Relaxed structures from a DFT study of these cases:
- In in place of one Al atom in the top plane of the Al(111) surface
- In in place of one Al atom 2.4 Å below the Al(111) surface
- In in place of one Al atom 4.7 Å below the Al(111) surface

They can include metastable forms, forms that only their symmetry keeps from distorting, and reference structures, such as a clean host or a free molecule. Many lattices were held, and may come from another functional. Learned potentials proposed many of the starting structures, and made any amorphous part.

A slab (41 Al and 1 In atoms), relaxed in rev-vdW-DF2 with the first 14 atoms held:
42
Lattice="7.553 0 0 -3.7765 6.5411 0 0 0 25.2" pbc="T T F"
Al 4.316 0.623 5.5
Al -0.54 1.557 5.5
Al 2.158 2.492 5.5
Al 4.856 3.426 5.5
Al 0 4.361 5.5
Al 2.697 5.295 5.5
Al -2.158 6.23 5.5
Al 5.935 0.311 7.831
Al 1.079 1.246 7.831
Al 3.776 2.18 7.831
Al -1.079 3.115 7.831
Al 1.618 4.049 7.831
Al 4.316 4.984 7.831
Al -0.54 5.918 7.831
Al 0 0 10.119
Al 2.698 0.934 10.133
Al 5.395 1.871 10.133
Al 0.538 2.803 10.134
Al 3.236 3.738 10.133
Al -1.618 4.674 10.134
Al 1.08 5.606 10.134
Al 4.322 0.62 12.523
Al -0.541 1.555 12.501
Al 2.151 2.489 12.522
Al 4.855 3.435 12.523
Al 0 4.362 12.523
Al 2.7 5.296 12.501
Al -2.16 6.233 12.501
Al 3.775 2.181 14.784
Al -1.065 3.101 14.805
Al 1.624 4.071 14.805
Al -0.561 5.914 14.806
Al 5.952 0.304 14.856
Al 1.062 1.236 14.855
Al 4.314 5.004 14.856
Al 2.725 0.949 17.167
Al 5.366 1.89 17.166
Al 0.559 2.847 17.171
Al 3.23 3.707 17.166
Al -1.595 4.632 17.172
Al 1.029 5.606 17.172
In -0.001 0.001 17.873

A slab (41 Al and 1 In atoms), relaxed in rev-vdW-DF2 with the first 14 atoms held:
42
Lattice="7.553 0 0 -3.7765 6.5411 0 0 0 25.2" pbc="T T F"
Al 4.316 0.623 5.5
Al -0.54 1.557 5.5
Al 2.158 2.492 5.5
Al 4.856 3.426 5.5
Al 0 4.361 5.5
Al 2.697 5.295 5.5
Al -2.158 6.23 5.5
Al 5.935 0.311 7.831
Al 1.079 1.246 7.831
Al 3.776 2.18 7.831
Al -1.079 3.115 7.831
Al 1.618 4.049 7.831
Al 4.316 4.984 7.831
Al -0.54 5.918 7.831
Al 0.005 0.009 10.131
Al 2.705 0.926 10.133
Al 0.543 2.805 10.13
Al 3.235 3.737 10.13
Al -1.627 4.67 10.133
Al 1.08 5.605 10.13
Al 5.397 1.871 10.153
Al 4.334 0.609 12.535
Al -0.533 1.574 12.535
Al 2.172 2.453 12.482
Al 4.84 3.416 12.536
Al -0.033 4.368 12.479
Al 2.727 5.32 12.479
Al -2.156 6.227 12.52
Al 5.956 0.367 14.871
Al 1.055 1.19 14.856
Al 3.823 2.134 14.874
Al -1.133 3.1 14.871
In 1.623 4.049 14.949
Al 4.384 4.985 14.855
Al -0.569 5.969 14.854
Al 2.696 0.939 17.254
Al 5.404 1.867 17.292
Al -1.598 4.673 17.253
Al 3.781 6.524 17.25
Al 0.522 2.772 17.411
Al 3.281 3.725 17.407
Al 1.076 5.641 17.41

A slab (41 Al and 1 In atoms), relaxed in rev-vdW-DF2 with the first 14 atoms held:
42
Lattice="7.553 0 0 -3.7765 6.5411 0 0 0 25.2" pbc="T T F"
Al 4.316 0.623 5.5
Al -0.54 1.557 5.5
Al 2.158 2.492 5.5
Al 4.856 3.426 5.5
Al 0 4.361 5.5
Al 2.697 5.295 5.5
Al -2.158 6.23 5.5
Al 5.935 0.311 7.831
Al 1.079 1.246 7.831
Al 3.776 2.18 7.831
Al -1.079 3.115 7.831
Al 1.618 4.049 7.831
Al 4.316 4.984 7.831
Al -0.54 5.918 7.831
Al 2.661 0.937 10.099
Al 5.418 1.894 10.101
Al 0.54 2.801 10.149
Al 1.089 5.57 10.099
Al 3.244 3.723 10.161
Al -1.616 4.682 10.161
Al 3.759 6.534 10.161
In 4.315 0.617 12.576
Al -0.479 1.557 12.57
Al 2.124 2.537 12.57
Al 4.877 3.475 12.581
Al -0.028 4.301 12.57
Al 2.733 5.243 12.58
Al -2.217 6.217 12.579
Al 1.104 1.247 14.9
Al -1.086 3.084 14.899
Al 1.599 4.061 14.899
Al 4.315 4.977 14.928
Al 6.001 0.289 14.961
Al 3.754 2.241 14.961
Al -0.591 5.858 14.961
Al 2.711 0.935 17.3
Al 5.403 1.857 17.298
Al 0.545 2.798 17.268
Al 3.229 3.746 17.314
Al -1.619 4.649 17.316
Al 1.074 5.604 17.3
Al -3.752 6.539 17.312

A free molecule (3 H and 1 In atoms), relaxed in rev-vdW-DF2:
4
pbc="F F F"
In 0 0 0
H 0.708 0.709 1.418
H 0.709 -1.418 -0.708
H -1.418 0.71 -0.709
